Relaxed structures from a DFT study of Ir(acac)(CO) adsorbed on Ir(111)

They can include metastable forms and reference structures, such as a clean host or a free molecule. Learned potentials proposed many of the starting structures, and made any amorphous part.

A slab (C6H7Ir151O3), relaxed in rev-vdW-DF2 with the first 100 atoms held:
167
Lattice="13.643 0 0 -6.8215 11.8152 0 0 0 30" pbc="T T F"
Ir 1.364 0.788 6
Ir 4.093 0.788 6
Ir 6.821 0.788 6
Ir 9.55 0.788 6
Ir 12.279 0.788 6
Ir 0 3.151 6
Ir 2.729 3.151 6
Ir 5.457 3.151 6
Ir 8.186 3.151 6
Ir 10.914 3.151 6
Ir -1.364 5.514 6
Ir 1.364 5.514 6
Ir 4.093 5.514 6
Ir 6.822 5.514 6
Ir 9.55 5.514 6
Ir -2.729 7.877 6
Ir 0 7.877 6
Ir 2.729 7.877 6
Ir 5.457 7.877 6
Ir 8.186 7.877 6
Ir -4.093 10.24 6
Ir -1.364 10.24 6
Ir 1.364 10.24 6
Ir 4.093 10.24 6
Ir 6.822 10.24 6
Ir 0 0 8.228
Ir 2.729 0 8.228
Ir 5.457 0 8.228
Ir 8.186 0 8.228
Ir 10.914 0 8.228
Ir -1.364 2.363 8.228
Ir 1.364 2.363 8.228
Ir 4.093 2.363 8.228
Ir 6.822 2.363 8.228
Ir 9.55 2.363 8.228
Ir -2.729 4.726 8.228
Ir 0 4.726 8.228
Ir 2.729 4.726 8.228
Ir 5.457 4.726 8.228
Ir 8.186 4.726 8.228
Ir -4.093 7.089 8.228
Ir -1.364 7.089 8.228
Ir 1.364 7.089 8.228
Ir 4.093 7.089 8.228
Ir 6.821 7.089 8.228
Ir -5.457 9.452 8.228
Ir -2.729 9.452 8.228
Ir 0 9.452 8.228
Ir 2.729 9.452 8.228
Ir 5.457 9.452 8.228
Ir 0 1.575 10.456
Ir 2.729 1.575 10.456
Ir 5.457 1.575 10.456
Ir 8.186 1.575 10.456
Ir 10.914 1.575 10.456
Ir -1.364 3.938 10.456
Ir 1.364 3.938 10.456
Ir 4.093 3.938 10.456
Ir 6.822 3.938 10.456
Ir 9.55 3.938 10.456
Ir -2.729 6.301 10.456
Ir 0 6.301 10.456
Ir 2.729 6.301 10.456
Ir 5.457 6.301 10.456
Ir 8.186 6.301 10.456
Ir -4.093 8.665 10.456
Ir -1.364 8.665 10.456
Ir 1.364 8.665 10.456
Ir 4.093 8.665 10.456
Ir 6.821 8.665 10.456
Ir -5.457 11.027 10.456
Ir -2.729 11.027 10.456
Ir 0 11.027 10.456
Ir 2.729 11.027 10.456
Ir 5.457 11.027 10.456
Ir 1.364 0.788 12.684
Ir 4.093 0.788 12.684
Ir 6.821 0.788 12.684
Ir 9.55 0.788 12.684
Ir 12.279 0.788 12.684
Ir 0 3.151 12.684
Ir 2.729 3.151 12.684
Ir 5.457 3.151 12.684
Ir 8.186 3.151 12.684
Ir 10.914 3.151 12.684
Ir -1.364 5.514 12.684
Ir 1.364 5.514 12.684
Ir 4.093 5.514 12.684
Ir 6.822 5.514 12.684
Ir 9.55 5.514 12.684
Ir -2.729 7.877 12.684
Ir 0 7.877 12.684
Ir 2.729 7.877 12.684
Ir 5.457 7.877 12.684
Ir 8.186 7.877 12.684
Ir -4.093 10.24 12.684
Ir -1.364 10.24 12.684
Ir 1.364 10.24 12.684
Ir 4.093 10.24 12.684
Ir 6.822 10.24 12.684
Ir 5.462 0.002 14.899
Ir 1.364 2.364 14.896
Ir 4.097 2.363 14.896
Ir 6.827 2.361 14.896
Ir 9.563 2.354 14.921
Ir 12.27 2.355 14.928
Ir -2.728 4.723 14.9
Ir 0.003 4.724 14.896
Ir 2.729 4.727 14.901
Ir 5.459 4.729 14.898
Ir 8.188 4.725 14.901
Ir -4.092 7.09 14.901
Ir -1.362 7.09 14.898
Ir 1.369 7.093 14.899
Ir 4.101 7.085 14.894
Ir 6.815 7.095 14.908
Ir 5.453 9.447 14.898
Ir 8.177 9.447 14.911
Ir -2.728 9.454 14.903
Ir 0.009 9.455 14.9
Ir 2.731 9.469 14.919
Ir -4.098 11.812 14.901
Ir 1.382 11.809 14.923
Ir 6.814 11.808 14.916
Ir 4.094 11.806 14.952
Ir 0.032 1.584 17.081
Ir 2.735 1.587 17.085
Ir 5.454 1.581 17.082
Ir 8.149 1.605 17.072
Ir 10.914 1.591 17.141
Ir 1.365 3.938 17.084
Ir 4.09 3.938 17.085
Ir 6.817 3.941 17.087
Ir -1.356 3.967 17.082
Ir 9.543 3.96 17.084
Ir -2.721 6.301 17.085
Ir -0.004 6.302 17.085
Ir 2.728 6.296 17.086
Ir 5.451 6.285 17.087
Ir 8.185 6.307 17.082
Ir 1.356 8.649 17.082
Ir 4.045 8.617 17.1
Ir -4.081 8.665 17.086
Ir -1.365 8.663 17.085
Ir -5.422 11.044 17.081
Ir -2.72 11.03 17.087
Ir -0.025 11.027 17.08
Ir 5.487 11.051 17.105
Ir 6.883 8.639 17.157
Ir 2.705 11.025 17.227
Ir 5.507 9.508 19.132
O 11.001 1.453 19.232
C 2.724 11.349 19.385
H 8.566 0.044 19.512
C 10.55 0.506 19.913
H 0.566 9.791 19.939
C 2.702 10.043 20.059
O 3.763 9.396 20.302
C 6.765 10.159 20.32
H 1.463 8.373 20.597
C 1.414 9.468 20.56
O -6.052 10.598 21.01
C 10.895 0.511 21.371
H 11.645 1.282 21.579
H 1.245 9.845 21.585
H 4.444 11.343 21.689
H 9.981 0.721 21.953

A slab (C6H7Ir151O3), relaxed in rev-vdW-DF2 with the first 100 atoms held:
167
Lattice="13.643 0 0 -6.8215 11.8152 0 0 0 30" pbc="T T F"
Ir 1.364 0.788 6
Ir 4.093 0.788 6
Ir 6.821 0.788 6
Ir 9.55 0.788 6
Ir 12.279 0.788 6
Ir 0 3.151 6
Ir 2.729 3.151 6
Ir 5.457 3.151 6
Ir 8.186 3.151 6
Ir 10.914 3.151 6
Ir -1.364 5.514 6
Ir 1.364 5.514 6
Ir 4.093 5.514 6
Ir 6.822 5.514 6
Ir 9.55 5.514 6
Ir -2.729 7.877 6
Ir 0 7.877 6
Ir 2.729 7.877 6
Ir 5.457 7.877 6
Ir 8.186 7.877 6
Ir -4.093 10.24 6
Ir -1.364 10.24 6
Ir 1.364 10.24 6
Ir 4.093 10.24 6
Ir 6.822 10.24 6
Ir 0 0 8.228
Ir 2.729 0 8.228
Ir 5.457 0 8.228
Ir 8.186 0 8.228
Ir 10.914 0 8.228
Ir -1.364 2.363 8.228
Ir 1.364 2.363 8.228
Ir 4.093 2.363 8.228
Ir 6.822 2.363 8.228
Ir 9.55 2.363 8.228
Ir -2.729 4.726 8.228
Ir 0 4.726 8.228
Ir 2.729 4.726 8.228
Ir 5.457 4.726 8.228
Ir 8.186 4.726 8.228
Ir -4.093 7.089 8.228
Ir -1.364 7.089 8.228
Ir 1.364 7.089 8.228
Ir 4.093 7.089 8.228
Ir 6.821 7.089 8.228
Ir -5.457 9.452 8.228
Ir -2.729 9.452 8.228
Ir 0 9.452 8.228
Ir 2.729 9.452 8.228
Ir 5.457 9.452 8.228
Ir 0 1.575 10.456
Ir 2.729 1.575 10.456
Ir 5.457 1.575 10.456
Ir 8.186 1.575 10.456
Ir 10.914 1.575 10.456
Ir -1.364 3.938 10.456
Ir 1.364 3.938 10.456
Ir 4.093 3.938 10.456
Ir 6.822 3.938 10.456
Ir 9.55 3.938 10.456
Ir -2.729 6.301 10.456
Ir 0 6.301 10.456
Ir 2.729 6.301 10.456
Ir 5.457 6.301 10.456
Ir 8.186 6.301 10.456
Ir -4.093 8.665 10.456
Ir -1.364 8.665 10.456
Ir 1.364 8.665 10.456
Ir 4.093 8.665 10.456
Ir 6.821 8.665 10.456
Ir -5.457 11.027 10.456
Ir -2.729 11.027 10.456
Ir 0 11.027 10.456
Ir 2.729 11.027 10.456
Ir 5.457 11.027 10.456
Ir 1.364 0.788 12.684
Ir 4.093 0.788 12.684
Ir 6.821 0.788 12.684
Ir 9.55 0.788 12.684
Ir 12.279 0.788 12.684
Ir 0 3.151 12.684
Ir 2.729 3.151 12.684
Ir 5.457 3.151 12.684
Ir 8.186 3.151 12.684
Ir 10.914 3.151 12.684
Ir -1.364 5.514 12.684
Ir 1.364 5.514 12.684
Ir 4.093 5.514 12.684
Ir 6.822 5.514 12.684
Ir 9.55 5.514 12.684
Ir -2.729 7.877 12.684
Ir 0 7.877 12.684
Ir 2.729 7.877 12.684
Ir 5.457 7.877 12.684
Ir 8.186 7.877 12.684
Ir -4.093 10.24 12.684
Ir -1.364 10.24 12.684
Ir 1.364 10.24 12.684
Ir 4.093 10.24 12.684
Ir 6.822 10.24 12.684
Ir 10.919 0.005 14.919
Ir 1.367 2.366 14.895
Ir 4.098 2.365 14.891
Ir 6.828 2.365 14.9
Ir 9.57 2.352 14.934
Ir 12.269 2.356 14.922
Ir 0 4.723 14.903
Ir 2.731 4.728 14.903
Ir 5.462 4.731 14.906
Ir 8.186 4.727 14.912
Ir 10.913 4.72 14.902
Ir -1.365 7.087 14.9
Ir 1.368 7.085 14.896
Ir 4.109 7.093 14.904
Ir 6.823 7.113 14.935
Ir 9.546 7.088 14.905
Ir 2.742 9.44 14.913
Ir 5.455 9.444 14.879
Ir 8.172 9.438 14.924
Ir -2.733 9.451 14.908
Ir 0.004 9.45 14.9
Ir -6.812 11.809 14.89
Ir -4.092 11.814 14.894
Ir -1.36 11.814 14.897
Ir 1.378 11.811 14.898
Ir 5.492 11.066 17.013
Ir 0.028 1.578 17.067
Ir 2.739 1.582 17.083
Ir 5.456 1.576 17.083
Ir 8.166 1.579 17.081
Ir 1.367 3.937 17.083
Ir 4.092 3.931 17.087
Ir 6.817 3.934 17.091
Ir 9.553 3.948 17.093
Ir -1.363 3.952 17.089
Ir -2.724 6.296 17.088
Ir -0.006 6.293 17.086
Ir 2.726 6.301 17.087
Ir 5.449 6.27 17.089
Ir 8.197 6.297 17.093
Ir -4.084 8.658 17.088
Ir -1.367 8.662 17.084
Ir 1.347 8.653 17.085
Ir -2.723 11.031 17.085
Ir -0.014 11.025 17.083
Ir 2.679 11.017 17.061
Ir -5.418 11.054 17.072
Ir 4.037 8.614 17.169
Ir 10.926 1.544 17.264
Ir 6.812 8.67 17.354
Ir 5.142 9.861 19.153
C 6.788 8.726 19.348
C 11.085 1.218 19.516
H 10.787 2.233 19.81
C 10.077 0.234 19.89
O 3.46 10.786 19.906
C 12.441 0.895 20.024
H 8.449 1.638 19.992
H -0.576 2.963 19.998
O 6.052 11.541 20.209
O 7.351 8.32 20.307
H 1.175 11.741 20.327
C 8.77 0.693 20.455
H 0.703 1.782 20.458
C -0.362 2.029 20.535
H 8.914 0.874 21.536
H -0.606 2.179 21.602

A slab (C6H7Ir151O3), relaxed in rev-vdW-DF2 with the first 100 atoms held:
167
Lattice="13.643 0 0 -6.8215 11.8152 0 0 0 30" pbc="T T F"
Ir 1.364 0.788 6
Ir 4.093 0.788 6
Ir 6.821 0.788 6
Ir 9.55 0.788 6
Ir 12.279 0.788 6
Ir 0 3.151 6
Ir 2.729 3.151 6
Ir 5.457 3.151 6
Ir 8.186 3.151 6
Ir 10.914 3.151 6
Ir -1.364 5.514 6
Ir 1.364 5.514 6
Ir 4.093 5.514 6
Ir 6.822 5.514 6
Ir 9.55 5.514 6
Ir -2.729 7.877 6
Ir 0 7.877 6
Ir 2.729 7.877 6
Ir 5.457 7.877 6
Ir 8.186 7.877 6
Ir -4.093 10.24 6
Ir -1.364 10.24 6
Ir 1.364 10.24 6
Ir 4.093 10.24 6
Ir 6.822 10.24 6
Ir 0 0 8.228
Ir 2.729 0 8.228
Ir 5.457 0 8.228
Ir 8.186 0 8.228
Ir 10.914 0 8.228
Ir -1.364 2.363 8.228
Ir 1.364 2.363 8.228
Ir 4.093 2.363 8.228
Ir 6.822 2.363 8.228
Ir 9.55 2.363 8.228
Ir -2.729 4.726 8.228
Ir 0 4.726 8.228
Ir 2.729 4.726 8.228
Ir 5.457 4.726 8.228
Ir 8.186 4.726 8.228
Ir -4.093 7.089 8.228
Ir -1.364 7.089 8.228
Ir 1.364 7.089 8.228
Ir 4.093 7.089 8.228
Ir 6.821 7.089 8.228
Ir -5.457 9.452 8.228
Ir -2.729 9.452 8.228
Ir 0 9.452 8.228
Ir 2.729 9.452 8.228
Ir 5.457 9.452 8.228
Ir 0 1.575 10.456
Ir 2.729 1.575 10.456
Ir 5.457 1.575 10.456
Ir 8.186 1.575 10.456
Ir 10.914 1.575 10.456
Ir -1.364 3.938 10.456
Ir 1.364 3.938 10.456
Ir 4.093 3.938 10.456
Ir 6.822 3.938 10.456
Ir 9.55 3.938 10.456
Ir -2.729 6.301 10.456
Ir 0 6.301 10.456
Ir 2.729 6.301 10.456
Ir 5.457 6.301 10.456
Ir 8.186 6.301 10.456
Ir -4.093 8.665 10.456
Ir -1.364 8.665 10.456
Ir 1.364 8.665 10.456
Ir 4.093 8.665 10.456
Ir 6.821 8.665 10.456
Ir -5.457 11.027 10.456
Ir -2.729 11.027 10.456
Ir 0 11.027 10.456
Ir 2.729 11.027 10.456
Ir 5.457 11.027 10.456
Ir 1.364 0.788 12.684
Ir 4.093 0.788 12.684
Ir 6.821 0.788 12.684
Ir 9.55 0.788 12.684
Ir 12.279 0.788 12.684
Ir 0 3.151 12.684
Ir 2.729 3.151 12.684
Ir 5.457 3.151 12.684
Ir 8.186 3.151 12.684
Ir 10.914 3.151 12.684
Ir -1.364 5.514 12.684
Ir 1.364 5.514 12.684
Ir 4.093 5.514 12.684
Ir 6.822 5.514 12.684
Ir 9.55 5.514 12.684
Ir -2.729 7.877 12.684
Ir 0 7.877 12.684
Ir 2.729 7.877 12.684
Ir 5.457 7.877 12.684
Ir 8.186 7.877 12.684
Ir -4.093 10.24 12.684
Ir -1.364 10.24 12.684
Ir 1.364 10.24 12.684
Ir 4.093 10.24 12.684
Ir 6.822 10.24 12.684
Ir 2.727 -0.001 14.904
Ir 5.459 -0.001 14.897
Ir -1.361 2.357 14.902
Ir 1.366 2.359 14.905
Ir 4.096 2.363 14.898
Ir 6.825 2.362 14.899
Ir 9.554 2.358 14.905
Ir -2.728 4.724 14.9
Ir 0.002 4.724 14.901
Ir 2.732 4.727 14.9
Ir 5.458 4.734 14.906
Ir 8.185 4.728 14.903
Ir -4.092 7.09 14.898
Ir -1.363 7.089 14.902
Ir 1.367 7.089 14.898
Ir 4.097 7.098 14.919
Ir 6.822 7.102 14.916
Ir 5.466 9.449 14.891
Ir -5.463 9.462 14.899
Ir -2.728 9.451 14.904
Ir 0.001 9.451 14.899
Ir 2.74 9.456 14.909
Ir 1.371 11.812 14.9
Ir 4.112 11.809 14.926
Ir 6.809 11.802 14.931
Ir 0.009 1.603 17.087
Ir 2.736 1.579 17.088
Ir 5.459 1.574 17.084
Ir 8.179 1.58 17.087
Ir 10.912 1.595 17.086
Ir -1.365 3.946 17.087
Ir 1.367 3.943 17.088
Ir 4.089 3.931 17.09
Ir 6.825 3.931 17.087
Ir 9.552 3.939 17.087
Ir -2.72 6.301 17.084
Ir -0.004 6.302 17.087
Ir 2.72 6.288 17.089
Ir 5.464 6.273 17.084
Ir 8.194 6.295 17.087
Ir -4.098 8.664 17.082
Ir -1.361 8.664 17.087
Ir 1.356 8.665 17.081
Ir 4.038 8.651 17.089
Ir -5.418 11.041 17.082
Ir -2.72 11.029 17.086
Ir -0.007 11.03 17.087
Ir 2.694 11.044 17.079
Ir 6.894 8.63 17.172
Ir 5.461 11.049 17.281
Ir 5.35 9.125 19.182
C 5.655 11.106 19.267
H 4.817 4.699 19.98
O 5.498 7.289 19.981
O 12.692 0.026 20.167
O 3.85 9.528 20.573
C 4.604 6.682 20.713
C 4.911 5.236 20.942
H 1.136 9.315 20.963
C 3.455 7.268 21.232
C 3.136 8.638 21.155
H 5.955 5.121 21.267
H 4.235 4.782 21.675
H 2.774 6.625 21.786
C 1.87 9.156 21.772
H 2.052 10.131 22.242
H 1.444 8.455 22.498

A slab (C6H7Ir151O3), relaxed in rev-vdW-DF2 with the first 100 atoms held:
167
Lattice="13.643 0 0 -6.8215 11.8152 0 0 0 30" pbc="T T F"
Ir 1.364 0.788 6
Ir 4.093 0.788 6
Ir 6.821 0.788 6
Ir 9.55 0.788 6
Ir 12.279 0.788 6
Ir 0 3.151 6
Ir 2.729 3.151 6
Ir 5.457 3.151 6
Ir 8.186 3.151 6
Ir 10.914 3.151 6
Ir -1.364 5.514 6
Ir 1.364 5.514 6
Ir 4.093 5.514 6
Ir 6.822 5.514 6
Ir 9.55 5.514 6
Ir -2.729 7.877 6
Ir 0 7.877 6
Ir 2.729 7.877 6
Ir 5.457 7.877 6
Ir 8.186 7.877 6
Ir -4.093 10.24 6
Ir -1.364 10.24 6
Ir 1.364 10.24 6
Ir 4.093 10.24 6
Ir 6.822 10.24 6
Ir 0 0 8.228
Ir 2.729 0 8.228
Ir 5.457 0 8.228
Ir 8.186 0 8.228
Ir 10.914 0 8.228
Ir -1.364 2.363 8.228
Ir 1.364 2.363 8.228
Ir 4.093 2.363 8.228
Ir 6.822 2.363 8.228
Ir 9.55 2.363 8.228
Ir -2.729 4.726 8.228
Ir 0 4.726 8.228
Ir 2.729 4.726 8.228
Ir 5.457 4.726 8.228
Ir 8.186 4.726 8.228
Ir -4.093 7.089 8.228
Ir -1.364 7.089 8.228
Ir 1.364 7.089 8.228
Ir 4.093 7.089 8.228
Ir 6.821 7.089 8.228
Ir -5.457 9.452 8.228
Ir -2.729 9.452 8.228
Ir 0 9.452 8.228
Ir 2.729 9.452 8.228
Ir 5.457 9.452 8.228
Ir 0 1.575 10.456
Ir 2.729 1.575 10.456
Ir 5.457 1.575 10.456
Ir 8.186 1.575 10.456
Ir 10.914 1.575 10.456
Ir -1.364 3.938 10.456
Ir 1.364 3.938 10.456
Ir 4.093 3.938 10.456
Ir 6.822 3.938 10.456
Ir 9.55 3.938 10.456
Ir -2.729 6.301 10.456
Ir 0 6.301 10.456
Ir 2.729 6.301 10.456
Ir 5.457 6.301 10.456
Ir 8.186 6.301 10.456
Ir -4.093 8.665 10.456
Ir -1.364 8.665 10.456
Ir 1.364 8.665 10.456
Ir 4.093 8.665 10.456
Ir 6.821 8.665 10.456
Ir -5.457 11.027 10.456
Ir -2.729 11.027 10.456
Ir 0 11.027 10.456
Ir 2.729 11.027 10.456
Ir 5.457 11.027 10.456
Ir 1.364 0.788 12.684
Ir 4.093 0.788 12.684
Ir 6.821 0.788 12.684
Ir 9.55 0.788 12.684
Ir 12.279 0.788 12.684
Ir 0 3.151 12.684
Ir 2.729 3.151 12.684
Ir 5.457 3.151 12.684
Ir 8.186 3.151 12.684
Ir 10.914 3.151 12.684
Ir -1.364 5.514 12.684
Ir 1.364 5.514 12.684
Ir 4.093 5.514 12.684
Ir 6.822 5.514 12.684
Ir 9.55 5.514 12.684
Ir -2.729 7.877 12.684
Ir 0 7.877 12.684
Ir 2.729 7.877 12.684
Ir 5.457 7.877 12.684
Ir 8.186 7.877 12.684
Ir -4.093 10.24 12.684
Ir -1.364 10.24 12.684
Ir 1.364 10.24 12.684
Ir 4.093 10.24 12.684
Ir 6.822 10.24 12.684
Ir 2.733 0 14.9
Ir 5.462 0.015 14.922
Ir 8.182 0.011 14.913
Ir 10.909 0.001 14.899
Ir 1.368 2.365 14.894
Ir 4.113 2.353 14.936
Ir 6.834 2.369 14.928
Ir 9.55 2.374 14.915
Ir 12.274 2.367 14.898
Ir -0.007 4.725 14.899
Ir 2.731 4.725 14.894
Ir 5.458 4.731 14.898
Ir 8.196 4.724 14.895
Ir 10.896 4.716 14.916
Ir -1.374 7.083 14.902
Ir 1.364 7.088 14.9
Ir 4.114 7.075 14.928
Ir 6.824 7.082 14.908
Ir 9.543 7.075 14.911
Ir -5.456 9.448 14.901
Ir 5.457 9.444 14.898
Ir -2.728 9.452 14.898
Ir -0.001 9.455 14.893
Ir 2.726 9.451 14.9
Ir -6.821 11.813 14.894
Ir 0.008 1.573 17.079
Ir 2.71 1.569 17.085
Ir 8.19 1.577 17.135
Ir 10.945 1.554 17.068
Ir -1.368 3.941 17.08
Ir 1.346 3.94 17.087
Ir 4.036 3.936 17.073
Ir 6.785 3.967 17.055
Ir -2.738 6.303 17.085
Ir -0.011 6.297 17.085
Ir 2.7 6.301 17.079
Ir 8.208 6.341 17.121
Ir -4.091 8.671 17.079
Ir -1.367 8.658 17.088
Ir 1.351 8.664 17.081
Ir 4.082 8.684 17.079
Ir 6.819 8.708 17.081
Ir -5.458 11.036 17.086
Ir -2.741 11.018 17.087
Ir -0.006 10.984 17.077
Ir 2.732 11.019 17.081
Ir 5.454 11.026 17.085
Ir 5.471 1.583 17.16
Ir 9.553 3.886 17.286
Ir 5.404 6.335 17.299
C 8.216 2.013 19.186
Ir 7.074 5.349 19.157
O 5.79 1.73 19.26
C 5.353 6.284 19.334
C 9.1 3.288 19.38
H 8.769 1.17 19.649
H 10.921 2.134 19.697
C 6.871 1.98 19.847
O 8.475 4.353 20.027
C 10.392 2.998 20.134
H 11.063 3.866 20.111
O 4.657 6.623 20.233
H 10.148 2.765 21.187
C 6.804 2.109 21.338
H 5.766 2.23 21.67
H 7.424 2.95 21.677
H 7.219 1.19 21.785
